Relaxed structures from a DFT study of an ordered monolayer of the thiol C6H6S (R-SH → RS* + H*, R = phenyl, H* on a surface anion) on bare anatase TiO2(101)

They can include metastable forms, forms that only their symmetry keeps from distorting, and reference structures, such as a clean host or a free molecule. Many lattices were held, and may come from another functional. Learned potentials proposed many of the starting structures, and made any amorphous part.

A slab (12 C, 12 H, 32 O, 2 S and 16 Ti atoms), relaxed in rev-vdW-DF2 with the first 12 atoms held:
74
Lattice="1.8875 5.1237 0 -7.5501 0 0 0 0 36" pbc="T T F"
O -3.777 1.525 1
O -0.002 1.525 1
O -5.664 3.627 1.66
O -1.889 3.627 1.66
Ti -3.776 3.12 1.879
Ti -0.001 3.12 1.879
Ti -3.777 0.345 2.408
Ti -0.002 0.345 2.408
O -3.777 5.083 2.402
O -0.002 5.083 2.402
O -3.776 2.171 3.378
O -0.001 2.171 3.378
O -5.66 5.035 4.485
O -1.884 5.035 4.485
Ti -3.773 1.647 5.317
Ti 0.002 1.648 5.317
O -5.661 2.069 5.398
O -1.886 2.069 5.398
O -3.772 3.566 5.987
O 0.003 3.566 5.987
Ti -5.659 3.925 6.09
Ti -1.884 3.924 6.09
O -3.779 0.638 6.893
O -0.004 0.638 6.893
O -5.652 3.559 8.054
O -1.878 3.559 8.054
Ti -3.775 0.237 8.804
Ti 0 0.237 8.804
O -5.665 0.63 8.945
O -1.89 0.63 8.945
O -3.773 2.111 9.549
O 0.002 2.111 9.549
Ti -5.661 2.471 9.699
Ti -1.886 2.47 9.7
O -5.692 4.335 10.429
O -1.918 4.334 10.429
O -5.637 2.156 11.624
O -1.861 2.156 11.625
Ti -5.688 3.984 12.305
Ti -1.913 3.984 12.305
O -3.808 4.339 12.518
O -0.033 4.339 12.517
O -3.801 0.709 13.077
O -0.026 0.708 13.077
Ti -5.696 1.058 13.303
Ti -1.921 1.058 13.302
O -5.772 2.887 14.018
O -1.996 2.887 14.018
H -6.266 3.355 14.751
H -2.489 3.354 14.751
S -3.794 5.044 15.454
S -0.02 5.042 15.454
H -5.333 2.693 16.64
H -1.561 2.691 16.638
C -5.299 0.562 17.047
C -1.526 0.56 17.047
C -5.245 1.914 17.401
C -1.473 1.913 17.4
H -3.255 3.671 17.769
H 0.52 3.669 17.77
C -3.232 4.72 18.05
C 0.543 4.719 18.051
C -5.068 2.265 18.741
C -1.295 2.264 18.74
H -5.042 3.317 19.01
H -1.269 3.317 19.008
C -3.052 5.081 19.381
C 0.723 5.081 19.381
C -4.922 1.303 19.738
C -1.148 1.303 19.737
H -2.936 4.301 20.14
H 0.84 4.302 20.14
H -4.79 1.605 20.78
H -1.014 1.606 20.779

A slab (12 C, 12 H, 32 O, 2 S and 16 Ti atoms), relaxed in rev-vdW-DF2 with the first 12 atoms held:
74
Lattice="1.8875 5.1237 0 -7.5501 0 0 0 0 36" pbc="T T F"
O -3.777 1.525 1
O -0.002 1.525 1
O -5.664 3.627 1.66
O -1.889 3.627 1.66
Ti -3.776 3.12 1.879
Ti -0.001 3.12 1.879
Ti -3.777 0.345 2.408
Ti -0.002 0.345 2.408
O -3.777 5.083 2.402
O -0.002 5.083 2.402
O -3.776 2.171 3.378
O -0.001 2.171 3.378
O -5.661 5.035 4.473
O -1.888 5.033 4.485
Ti -3.774 1.645 5.317
Ti 0.003 1.661 5.338
O -5.658 2.066 5.397
O -1.888 2.071 5.394
O -3.774 3.569 5.983
O 0.003 3.563 5.981
Ti -5.657 3.95 6.042
Ti -1.89 3.923 6.087
O -3.756 0.629 6.892
O -0.01 0.626 6.888
O -5.663 3.544 8.019
O -1.886 3.537 8.052
Ti -3.774 0.203 8.801
Ti 0.01 0.222 8.862
O -5.654 0.613 8.907
O -1.887 0.601 8.963
O -3.772 2.094 9.542
O 0.002 2.093 9.529
Ti -5.651 2.505 9.575
Ti -1.892 2.439 9.709
O -5.633 4.275 10.421
O -1.893 4.305 10.427
O -5.698 2.05 11.535
O -1.874 2.11 11.644
Ti -1.872 3.925 12.296
O 0.016 4.343 12.433
Ti -5.636 3.901 12.471
O -3.763 4.284 12.46
Ti -5.678 1.132 13.066
O -3.789 0.631 13.23
O 0.033 0.586 13.325
Ti -1.913 0.96 13.374
O -5.651 2.751 13.925
O -1.806 2.85 13.973
H -1.748 3.146 14.904
H -2.805 4.851 15.056
S -1.783 0.306 15.669
C -2.634 4.851 16.13
C -3.251 0.057 16.635
H -4.658 4.254 16.558
C -3.684 4.51 16.983
H -0.187 2.277 17.36
S -6.549 2.615 17.919
C -3.075 0.061 18.032
H -2.087 0.273 18.442
C -3.496 4.519 18.365
C -2.246 4.869 18.882
H -4.328 4.291 19.035
H -1.572 2.154 19.279
C 0.566 2.256 19.588
C -0.76 2.056 20.002
H -2.083 4.881 19.964
H -4.915 2.328 20.228
C -5.953 2.182 20.54
C -1.043 1.756 21.334
H -2.081 1.589 21.636
C -6.249 1.902 21.874
C -0.017 1.677 22.279
H -5.436 1.851 22.603
H -0.242 1.444 23.321

A slab (12 C, 12 H, 32 O, 2 S and 16 Ti atoms), relaxed in rev-vdW-DF2 with the first 12 atoms held:
74
Lattice="1.8875 5.1237 0 -7.5501 0 0 0 0 36" pbc="T T F"
O -3.777 1.525 1
O -0.002 1.525 1
O -5.664 3.627 1.66
O -1.889 3.627 1.66
Ti -3.776 3.12 1.879
Ti -0.001 3.12 1.879
Ti -3.777 0.345 2.408
Ti -0.002 0.345 2.408
O -3.777 5.083 2.402
O -0.002 5.083 2.402
O -3.776 2.171 3.378
O -0.001 2.171 3.378
O -5.66 5.034 4.487
O -1.886 5.035 4.485
Ti 0.004 1.646 5.319
Ti -3.773 1.652 5.319
O -5.66 2.07 5.399
O -1.885 2.07 5.398
O -3.772 3.565 5.991
O 0.003 3.568 5.987
Ti -5.661 3.925 6.098
Ti -1.883 3.927 6.085
O -3.773 0.638 6.891
O 0.005 0.64 6.895
O -5.662 3.562 8.06
O -1.878 3.562 8.054
Ti -3.772 0.246 8.804
Ti 0.005 0.234 8.807
O -5.659 0.63 8.95
O -1.882 0.637 8.941
O -3.77 2.117 9.536
O 0.004 2.111 9.571
Ti -5.659 2.469 9.721
Ti -1.882 2.479 9.684
O -5.666 4.338 10.433
O -1.88 4.339 10.43
O -5.622 2.161 11.634
O -1.919 2.161 11.622
Ti -5.654 3.986 12.31
Ti -1.89 4 12.307
O -3.773 4.335 12.538
O 0 4.355 12.505
O -3.772 0.712 13.088
O 0 0.709 13.071
Ti -5.665 1.055 13.345
Ti -1.886 1.073 13.258
O -5.729 2.898 14.017
O -1.822 2.879 14.011
H -6.117 3.375 14.8
H -1.43 3.36 14.79
S -0.012 4.988 15.439
S -3.778 5.121 15.484
H -1.971 2.608 16.699
H -5.52 2.79 16.729
C -1.891 0.474 17.091
C -5.57 0.652 17.109
C -1.913 1.825 17.459
C -5.537 2.001 17.484
H 0.031 3.576 17.814
H -3.661 3.753 17.823
C 0.028 4.625 18.1
C -3.651 4.799 18.12
C -1.877 2.169 18.812
C -5.508 2.336 18.839
H -1.887 3.22 19.089
H -5.493 3.385 19.119
C 0.059 4.978 19.445
C -5.505 0.02 19.465
C -1.83 1.199 19.81
C -5.497 1.363 19.835
H 0.082 4.193 20.206
H -3.597 4.356 20.224
H -1.802 1.493 20.863
H -5.474 1.654 20.889

A slab (12 C, 12 H, 48 O, 2 S and 24 Ti atoms), relaxed in rev-vdW-DF2 with the first 18 atoms held:
98
Lattice="-9.4376 5.1237 0 -1.8875 -5.1237 0 0 0 36" pbc="T T F"
O -1.889 -3.598 1
O -7.552 1.525 1
O -3.777 1.525 1
O -7.552 -1.496 1.66
O -3.777 -1.496 1.66
O -9.44 3.627 1.66
Ti -5.664 -2.004 1.879
Ti -1.889 -2.004 1.879
Ti -7.551 3.12 1.879
Ti -1.89 -4.779 2.408
O -9.439 -0.04 2.402
O -5.664 -0.04 2.402
O -1.889 -0.04 2.402
Ti -7.552 0.345 2.408
Ti -3.777 0.345 2.408
O -5.664 -2.953 3.378
O -1.889 -2.953 3.378
O -7.552 2.171 3.378
O -7.546 -0.094 4.489
O -3.778 -0.091 4.486
O -9.436 5.036 4.472
Ti -1.891 -3.453 5.32
Ti -7.542 1.627 5.332
Ti -3.784 1.651 5.317
O -3.778 -3.055 5.396
O -9.437 2.069 5.389
O -5.662 2.066 5.404
O -5.662 -1.561 5.991
O -1.888 -1.561 5.975
O -7.548 3.567 5.988
Ti -9.425 3.933 6.031
Ti -7.553 -1.191 6.111
Ti -3.781 -1.196 6.084
O -1.896 -4.492 6.882
O -7.553 0.629 6.9
O -3.775 0.633 6.892
O -9.444 3.549 8.013
O -7.536 -1.577 8.065
O -3.764 -1.573 8.055
Ti -1.9 -4.862 8.796
Ti -3.797 0.239 8.803
Ti -7.534 0.171 8.863
O -9.437 0.615 8.914
O -5.667 0.619 8.946
O -1.894 0.623 8.955
O -1.883 -3.028 9.546
O -7.545 2.108 9.526
O -5.666 -3.021 9.564
Ti -9.408 2.474 9.551
Ti -3.786 -2.649 9.692
Ti -5.671 2.469 9.763
O -3.837 -0.791 10.422
O -9.433 4.293 10.39
O -7.571 -0.822 10.468
O -3.753 -2.957 11.628
O -9.361 2.096 11.558
O -5.682 2.082 11.645
Ti -3.847 -1.124 12.304
Ti -9.494 4.024 12.272
O -1.917 -0.752 12.382
Ti -7.564 -1.279 12.483
O -9.464 -0.799 12.499
O -5.707 -0.793 12.536
O -1.893 -4.454 13.074
Ti -9.438 1.095 13.057
O -3.777 0.681 13.198
O -7.62 0.66 13.32
Ti -1.944 1.049 13.277
Ti -5.729 1.085 13.471
O -9.637 2.842 13.941
O -3.772 -2.216 13.992
O -5.721 2.819 14.033
H -0.818 -1.9 14.624
H -4.186 -1.813 14.803
H -8.365 4.283 15.275
S -1.718 0.13 15.506
S -5.525 -0.081 15.592
C -10.266 0.101 15.831
C -2.053 -4.37 16.097
H -8.127 0.091 16.141
H -5.933 2.751 16.323
C -9.069 0.607 16.351
C -2.044 -3.214 16.89
C -5.011 0.905 16.968
H -2.989 -2.71 17.106
C -9.071 1.767 17.134
C -5.371 2.253 17.114
C -10.28 2.411 17.402
H -8.133 2.158 17.535
H -3.998 -0.774 17.882
H -0.857 -1.804 18.009
C -4.271 0.279 17.987
C -6.873 -2.162 18.253
H -7.149 -1.108 18.348
C -3.89 0.994 19.121
C -6.131 -2.784 19.259
H -3.311 0.494 19.902
H -5.828 -2.222 20.145

A slab (12 C, 12 H, 48 O, 2 S and 24 Ti atoms), relaxed in rev-vdW-DF2 with the first 18 atoms held:
98
Lattice="-5.6626 -5.1237 0 5.6626 -5.1237 0 0 0 36" pbc="T T F"
O -0.002 -8.722 1
O -1.889 -3.598 1
O 1.886 -3.598 1
O -1.889 -6.62 1.66
O 1.886 -6.62 1.66
O -0.002 -1.496 1.66
Ti -0.001 -7.128 1.879
Ti -1.889 -2.004 1.879
Ti 1.886 -2.004 1.879
Ti -0.002 -9.903 2.408
O -3.777 -5.164 2.402
O -0.002 -5.164 2.402
O 3.773 -5.164 2.402
Ti -1.89 -4.779 2.408
Ti 1.885 -4.779 2.408
O -0.001 -8.077 3.378
O -1.889 -2.953 3.378
O 1.886 -2.953 3.378
O -1.887 -5.212 4.488
O 1.885 -5.214 4.484
O -0.003 -0.082 4.473
Ti -0.003 -8.567 5.323
Ti -1.89 -3.486 5.331
Ti 1.889 -3.476 5.318
O -1.89 -8.174 5.4
O 1.886 -8.17 5.393
O -0.001 -3.051 5.392
O -3.778 -6.678 5.978
O -0.002 -6.68 5.991
O 3.775 -6.675 5.983
Ti -0.003 -1.183 6.03
Ti -1.898 -6.309 6.104
Ti 1.895 -6.316 6.089
O 0.008 -9.608 6.884
O -1.903 -4.485 6.9
O 1.89 -4.487 6.889
O -0.004 -1.56 8.018
O -1.893 -6.692 8.054
O 1.888 -6.692 8.062
Ti -0.007 -9.967 8.8
Ti 1.894 -4.901 8.809
Ti -1.894 -4.931 8.86
O -0.003 -4.493 8.914
O 3.773 -4.497 8.936
O -3.777 -4.497 8.969
O -0.002 -8.139 9.548
O 1.882 -3.005 9.524
Ti -0.004 -2.629 9.549
O -1.889 -3.013 9.555
Ti -1.904 -7.768 9.731
Ti 1.897 -7.775 9.722
O -1.874 -5.944 10.447
O 1.884 -5.903 10.439
O -0.018 -0.811 10.406
O -1.913 -8.165 11.618
O 1.881 -8.086 11.646
O 0.024 -3.01 11.553
Ti 1.905 -6.276 12.329
Ti -0.013 -1.067 12.292
Ti -1.889 -6.39 12.45
O -3.772 -5.921 12.455
O -0.008 -5.901 12.472
O 3.765 -5.895 12.472
Ti -0.025 -4.007 13.032
O 0.012 -9.583 13.156
O -1.867 -4.46 13.208
O 1.835 -4.456 13.254
Ti -3.763 -4.119 13.348
Ti 3.731 -4.019 13.411
O -1.872 -7.425 14.001
O 1.944 -7.356 14.011
O -0.046 -2.287 13.96
H -0.411 -1.877 14.786
H 2.242 -6.99 14.877
H -1.03 -5.734 15.438
S 3.83 -5.24 15.534
S -3.846 -4.9 15.565
C -1.114 -4.889 16.128
H 2.605 -2.685 16.298
C -2.378 -4.314 16.368
H 0.98 -4.896 16.654
C 0.001 -4.442 16.84
C 4.06 -4.168 16.926
C -2.348 -8.111 17.072
C -2.507 -3.314 17.343
H 2.169 -8.01 17.548
C -0.132 -3.439 17.808
H -0.086 -0.312 17.795
C 4.983 -4.53 17.921
C -1.388 -2.888 18.063
C -2.169 -7.311 18.202
H -2.746 -6.387 18.299
H 0.745 -3.106 18.367
H -1.505 -2.113 18.825
C -0.511 -8.847 19.046
C -1.254 -7.673 19.193
H 0.215 -9.137 19.811
H -1.116 -7.038 20.07

A slab (12 C, 12 H, 48 O, 2 S and 24 Ti atoms), relaxed in rev-vdW-DF2 with the first 18 atoms held:
98
Lattice="-5.6626 -5.1237 0 5.6626 -5.1237 0 0 0 36" pbc="T T F"
O -0.002 -8.722 1
O -1.889 -3.598 1
O 1.886 -3.598 1
O -1.889 -6.62 1.66
O 1.886 -6.62 1.66
O -0.002 -1.496 1.66
Ti -0.001 -7.128 1.879
Ti -1.889 -2.004 1.879
Ti 1.886 -2.004 1.879
Ti -0.002 -9.903 2.408
O -3.777 -5.164 2.402
O -0.002 -5.164 2.402
O 3.773 -5.164 2.402
Ti -1.89 -4.779 2.408
Ti 1.885 -4.779 2.408
O -0.001 -8.077 3.378
O -1.889 -2.953 3.378
O 1.886 -2.953 3.378
O -1.886 -5.211 4.476
O 1.885 -5.217 4.484
O -0.005 -0.084 4.471
Ti -0.003 -8.58 5.337
Ti -1.888 -3.467 5.334
Ti 1.885 -3.479 5.321
O -1.892 -8.179 5.397
O 1.887 -8.172 5.394
O -0.001 -3.054 5.395
O -3.778 -6.679 5.97
O -0.003 -6.68 5.984
O 3.774 -6.679 5.983
Ti 0.003 -1.172 6.037
Ti -1.897 -6.303 6.055
Ti 1.888 -6.318 6.085
O 0.012 -9.613 6.887
O -1.905 -4.496 6.889
O 1.886 -4.498 6.89
O -1.886 -6.706 8.026
O -0.003 -1.568 8.008
O 1.882 -6.71 8.065
Ti 1.885 -4.92 8.814
Ti -0.008 -10.013 8.854
Ti -1.887 -4.911 8.851
O -0.002 -4.513 8.912
O 3.77 -4.51 8.915
O -3.777 -4.511 8.969
O -1.891 -3.027 9.531
O 1.883 -3.017 9.499
O -0.002 -8.155 9.562
Ti -1.903 -7.755 9.613
Ti 0.003 -2.619 9.555
Ti 1.893 -7.794 9.716
O -1.878 -5.971 10.417
O 1.889 -5.932 10.447
O -0.021 -0.844 10.409
O 0.012 -3.063 11.503
O -1.933 -8.206 11.563
O 1.911 -8.132 11.668
Ti 1.886 -6.325 12.333
Ti -1.869 -6.339 12.434
O 0.005 -5.951 12.435
O -3.78 -5.902 12.438
Ti -0.022 -1.201 12.428
O 3.762 -5.941 12.474
Ti 0.007 -3.982 13.033
O -1.849 -4.492 13.248
Ti 3.755 -3.994 13.161
O -0.031 -9.638 13.287
O 1.86 -4.516 13.287
Ti -3.775 -4.173 13.36
O -1.869 -7.431 13.911
O 0.032 -2.35 13.881
O 1.868 -7.412 14.034
H 1.726 -7.137 14.959
H -1.719 -2.913 15.271
S -3.825 -5.004 15.604
S 3.209 -4.663 15.849
H 2.368 -3.599 15.799
H -0.951 -7.269 15.918
C -1.593 -3.429 16.221
C -2.475 -4.46 16.594
H 0.125 -2.244 16.736
C -0.656 -7.872 16.78
C 4.393 -3.985 17.006
C -0.55 -3.041 17.065
H 0.808 -6.459 17.493
C 0.332 -7.43 17.66
C -2.296 -5.071 17.851
C 4.748 -4.767 18.109
H -2.972 -5.875 18.154
H 4.259 -5.73 18.276
C -0.385 -3.649 18.312
C -1.269 -4.663 18.699
C 0.708 -8.213 18.753
C 0.078 -9.438 18.98
H 0.428 -3.342 18.975
H 1.498 -7.871 19.426
H -1.146 -5.158 19.666
H -5.299 -4.929 19.838

A slab (6 C, 6 H, 32 O, 1 S and 16 Ti atoms), relaxed in rev-vdW-DF2 with the first 12 atoms held:
61
Lattice="1.8875 5.1237 0 -7.5501 0 0 0 0 36" pbc="T T F"
O -3.777 1.525 1
O -0.002 1.525 1
O -5.664 3.627 1.66
O -1.889 3.627 1.66
Ti -3.776 3.12 1.879
Ti -0.001 3.12 1.879
Ti -3.777 0.345 2.408
Ti -0.002 0.345 2.408
O -3.777 5.083 2.402
O -0.002 5.083 2.402
O -3.776 2.171 3.378
O -0.001 2.171 3.378
O -5.662 5.033 4.476
O -1.884 5.035 4.471
Ti -3.774 1.662 5.336
Ti 0.004 1.652 5.339
O -5.661 2.067 5.394
O -1.885 2.068 5.393
O -3.773 3.566 5.972
O 0.003 3.565 5.984
Ti -1.884 3.947 6.035
Ti -5.661 3.947 6.053
O -3.779 0.62 6.888
O 0.006 0.616 6.89
O -5.646 3.523 8.033
O -1.894 3.526 8.011
Ti -3.778 0.202 8.851
Ti 0.007 0.182 8.865
O -5.659 0.581 8.941
O -1.886 0.584 8.912
O -3.774 2.069 9.54
O 0.006 2.079 9.499
Ti -5.664 2.479 9.619
Ti -1.879 2.47 9.559
O -1.879 4.239 10.415
O -5.676 4.255 10.437
O -1.838 1.998 11.518
O -5.694 2.019 11.575
Ti -1.896 3.864 12.409
Ti -5.664 3.842 12.487
O -0.001 4.226 12.504
O -3.783 4.256 12.456
Ti -5.671 1.071 13.148
Ti -1.885 1.079 13.06
O -3.768 0.579 13.166
O -0.009 0.567 13.306
O -1.964 2.709 13.904
O -5.624 2.725 13.97
H -3.192 3.879 15.234
H -0.872 3.897 15.376
S -3.536 5.11 15.711
C -0.776 4.832 15.932
H 1.353 4.65 16.13
C -3.8 0.472 16.241
C -1.409 0.136 16.37
C -3.674 1.651 16.984
C -1.275 1.316 17.105
H -4.559 2.246 17.224
H -0.288 1.649 17.435
C -2.411 2.068 17.411
H -2.318 2.993 17.985

A slab (6 C, 6 H, 32 O, 1 S and 16 Ti atoms), relaxed in rev-vdW-DF2 with the first 12 atoms held:
61
Lattice="1.8875 5.1237 0 -7.5501 0 0 0 0 36" pbc="T T F"
O -3.777 1.525 1
O -0.002 1.525 1
O -5.664 3.627 1.66
O -1.889 3.627 1.66
Ti -3.776 3.12 1.879
Ti -0.001 3.12 1.879
Ti -3.777 0.345 2.408
Ti -0.002 0.345 2.408
O -3.777 5.083 2.402
O -0.002 5.083 2.402
O -3.776 2.171 3.378
O -0.001 2.171 3.378
O -5.664 5.034 4.483
O -1.886 5.035 4.478
Ti -3.771 1.657 5.336
Ti 0.001 1.653 5.319
O -5.662 2.073 5.392
O -1.884 2.069 5.397
O -3.773 3.565 5.985
O 0.001 3.568 5.985
Ti -5.663 3.93 6.074
Ti -1.885 3.948 6.056
O -3.779 0.627 6.89
O 0.017 0.631 6.888
O -5.665 3.542 8.048
O -1.891 3.545 8.033
Ti 0 0.221 8.803
Ti -3.764 0.221 8.86
O -5.658 0.614 8.949
O -1.88 0.621 8.912
O -3.773 2.096 9.545
O 0.001 2.098 9.544
Ti -1.88 2.505 9.611
Ti -5.664 2.459 9.677
O -5.649 4.313 10.415
O -1.847 4.287 10.426
O -5.678 2.131 11.628
O -1.926 2.069 11.574
Ti -5.659 3.977 12.301
O -3.741 4.389 12.421
Ti -1.856 3.914 12.46
O 0.022 4.297 12.489
O 0.001 0.697 13.11
Ti -1.865 1.16 13.151
O -3.744 0.615 13.327
Ti -5.627 1.029 13.274
O -1.879 2.814 13.942
O -5.474 2.896 13.978
H -4.916 3.34 14.682
H 0.694 4.294 15.244
S -5.977 0.139 15.565
C -1.206 0.133 15.764
H -3.348 0.096 16.016
C 0.004 0.798 16.066
C -2.426 0.64 16.228
C -0.048 1.976 16.823
C -2.465 1.82 16.972
H 0.882 2.493 17.072
H -3.422 2.217 17.32
C -1.273 2.481 17.268
H -1.289 3.402 17.855

A slab (6 C, 6 H, 32 O, 1 S and 16 Ti atoms), relaxed in rev-vdW-DF2 with the first 12 atoms held:
61
Lattice="1.8875 5.1237 0 -7.5501 0 0 0 0 36" pbc="T T F"
O -3.777 1.525 1
O -0.002 1.525 1
O -5.664 3.627 1.66
O -1.889 3.627 1.66
Ti -3.776 3.12 1.879
Ti -0.001 3.12 1.879
Ti -3.777 0.345 2.408
Ti -0.002 0.345 2.408
O -3.777 5.083 2.402
O -0.002 5.083 2.402
O -3.776 2.171 3.378
O -0.001 2.171 3.378
O -5.658 5.038 4.476
O -1.888 5.034 4.486
Ti -3.769 1.641 5.333
Ti -0.003 1.673 5.325
O -5.661 2.074 5.392
O -1.887 2.072 5.396
O -3.773 3.569 5.995
O 0.002 3.568 5.975
Ti -5.655 3.941 6.039
Ti -1.89 3.941 6.092
O -3.773 0.629 6.894
O -0.009 0.634 6.888
O -5.679 3.548 8.025
O -1.861 3.542 8.055
Ti -0.02 0.257 8.811
Ti -3.769 0.185 8.857
O -5.667 0.621 8.911
O -1.888 0.608 8.96
O -3.772 2.108 9.505
O 0 2.089 9.576
Ti -5.642 2.476 9.567
Ti -1.899 2.485 9.723
O -5.657 4.288 10.406
O -1.934 4.306 10.443
O -5.567 2.086 11.575
O -1.94 2.097 11.626
Ti -5.75 4.034 12.296
O -0.042 4.332 12.416
Ti -1.91 3.861 12.471
O -3.798 4.34 12.513
O -0.013 0.681 13.075
Ti -5.662 1.093 13.075
O -3.806 0.653 13.356
Ti -1.946 1.112 13.386
O -5.848 2.832 13.953
O -1.878 2.84 14.003
H 1.124 3.249 14.662
H -4.486 4.144 15.248
S -1.564 0.041 15.562
C -4.455 5.096 15.783
C 0.013 0.668 16.078
H -2.318 4.996 16.05
C -5.114 0.44 16.263
C 0.089 1.84 16.842
C -5.05 1.608 17.026
H -0.825 2.396 17.063
C -6.227 2.302 17.312
H -4.086 1.97 17.391
H -6.191 3.221 17.902
